Relaxed structures from a DFT study of an interstitial O2 molecule in amorphous Ga2O3

They can include metastable forms and reference structures, such as a clean host or a free molecule. Learned potentials proposed many of the starting structures, and made any amorphous part.

A periodic cell (Ga72O110, charge -2), relaxed in HSE06:
182
Lattice="12.7443 0 0 0 12.7443 0 0 0 12.7443" pbc="T T T"
O 3.393 11.115 0.23
O 10.492 8.113 0.313
Ga 7.795 12.087 0.312
O 4.107 3.796 0.413
O 7.306 5.21 0.371
O 0.908 12.414 0.464
O 8.899 10.569 0.574
Ga 1.614 10.687 0.612
O 10.959 4.072 0.738
Ga 7.694 6.944 0.678
Ga 11.785 12.374 0.679
O 6.153 11.294 0.756
O 1.587 5.295 0.878
O 5.017 6.351 0.937
Ga 5.737 4.491 1.082
Ga 2.057 1.121 1.236
O 0.969 2.622 1.201
Ga 8.518 3.785 1.197
Ga 5.897 9.513 1.16
O 12.723 7.533 1.363
O 6.796 2.949 1.515
O 8.271 0.494 1.642
O 11.198 1.092 1.601
Ga 11.931 2.837 1.625
Ga 2.614 3.918 1.626
O 9.228 6.453 1.621
O 11.524 10.769 1.555
Ga 4.445 11.796 1.678
O 6.998 8.252 1.826
Ga 10.936 7.32 1.932
O 3.02 7.648 2.118
Ga 1.418 6.684 2.16
O 1.458 9.933 2.288
Ga 9.675 10.44 2.275
O 3.098 2.35 2.397
O 8.868 5.316 2.381
O 5.302 0.441 2.482
Ga 6.899 1.43 2.531
O 4.612 10.101 2.455
O 9.41 2.988 2.639
O 2.721 12.592 2.557
Ga 4.457 6.485 2.737
Ga 9.618 1.147 2.996
O 5.591 4.962 2.965
O 2.972 5.21 3.03
O 10.609 8.928 2.97
Ga 3.054 9.255 2.985
Ga 12.451 10.019 3.073
O 12.025 3.755 3.253
Ga 4.15 1.442 3.511
Ga 10.3 4.567 3.465
O 10.957 6.394 3.522
O 8.032 10.105 3.482
O 9.977 11.886 3.547
Ga 7.028 8.535 3.812
O 0.084 11.676 3.822
O 5.316 7.709 3.926
O 7.922 1.114 4.043
O 0.972 6.546 3.975
Ga 1.717 12.577 4.212
O 5.671 2.234 4.27
O 8.308 7.295 4.347
O 10.835 1.585 4.383
Ga 5.603 4.038 4.527
Ga 10.073 7.923 4.564
Ga 11.627 0.007 4.713
Ga 12.617 2.724 4.657
O 2.996 9.018 4.744
Ga 2.213 5.351 4.783
O 12.549 9.169 4.785
Ga 8.936 11.045 4.877
O 0.519 1.039 5.012
O 3.116 1.209 5.004
O 1.609 3.587 5.06
O 9.374 4.501 5.126
Ga 0.024 7.266 5.384
O 2.64 11.511 5.37
Ga 6.852 0.897 5.502
Ga 8.133 5.846 5.536
O 9.911 9.6 5.474
Ga 4.511 8.163 5.641
O 3.333 6.606 5.689
O 4.17 4.15 5.755
O 6.58 4.955 5.759
O 6.351 9.293 5.779
O 5.432 12.358 5.841
O 11.008 7.024 5.958
O 7.914 12.011 6.034
O 11.872 3.544 6.13
Ga 1.994 9.871 6.104
Ga 2.954 2.784 6.161
O 10.902 11.915 6.219
Ga 11.593 10.085 6.277
Ga 3.706 12.721 6.409
O 0.997 5.761 6.491
Ga 10.093 3.511 6.55
Ga 6.493 10.968 6.604
O 1.015 8.207 6.766
O 5.56 7.172 6.92
O 6.931 1.992 6.974
Ga 5.043 5.366 7.039
O 8.414 7.002 6.961
O 0.53 10.81 6.952
Ga 0.425 4.203 7.231
O 3.451 9.204 7.174
O 4.004 1.656 7.288
O 9.761 1.871 7.277
Ga 2.367 6.896 7.288
Ga 7.067 8.217 7.367
O 1.97 3.284 7.718
Ga 10.193 6.863 7.692
O 11.173 8.962 7.728
Ga 10.688 0.109 7.823
O 9.691 4.855 7.803
O 8.097 9.905 7.87
O 2.826 11.945 7.962
O 3.541 5.711 8.174
O 12.413 0.753 8.263
Ga 8.161 1.526 8.302
Ga 5.394 2.28 8.292
O 5.638 10.813 8.254
Ga 0.934 12.025 8.293
O 5.666 4.141 8.41
Ga 0.027 8.169 8.428
Ga 3.835 10.433 8.496
O 11.881 6.538 8.577
O 12.302 3.844 8.809
Ga 9.807 9.688 8.89
O 9.22 0.158 9.003
O 11.041 11.222 8.996
O 1.853 7.355 9.094
O 6.378 0.965 9.173
O 9.522 7.759 9.262
O 6.638 8.312 9.274
Ga 8.908 4.45 9.399
Ga 2.483 3.186 9.494
Ga 7.045 10.135 9.508
Ga 12.416 2.154 9.597
O 0.566 9.493 9.551
O 8.181 2.8 9.671
O 7.573 5.632 9.845
Ga 3.129 6.194 9.926
O 4.095 2.499 9.986
Ga 11.872 5.356 10.002
O 1.406 1.833 10.139
Ga 5.952 4.814 10.128
O 3.475 9.631 10.126
Ga 7.969 7.386 10.153
O 0.984 11.93 10.189
O 8.733 10.13 10.417
Ga 5.615 0.053 10.516
Ga 12.159 10.809 10.463
O 3.863 12.216 10.505
O 2.231 4.701 10.557
O 10.177 4.916 10.614
Ga 1.905 8.712 10.574
Ga 9.922 0.294 10.735
O 10.939 1.909 10.686
O 4.859 6.176 10.698
Ga 2.281 0.361 10.918
O 6.121 11.039 10.859
O 11.2 9.359 11.116
O 12.502 4.005 11.29
O 12.706 6.65 11.29
Ga 7.461 2.212 11.432
O 6.094 3.55 11.406
O 2.698 7.277 11.533
Ga 4.401 10.509 11.479
O 8.284 0.363 11.568
O 11.196 12.071 11.677
Ga 10.65 3.505 11.781
Ga 4.499 2.476 11.871
Ga 0.988 5.203 11.923
O 8.055 7.932 11.909
O 5.874 1.152 11.981
Ga 9.485 9.321 11.981
O 0.985 9.456 12.14
Ga 4.389 7.197 12.226
O 8.882 2.983 12.317
Ga 12.208 8.187 12.29
O 3.013 1.279 12.382
O 5.022 8.925 12.391
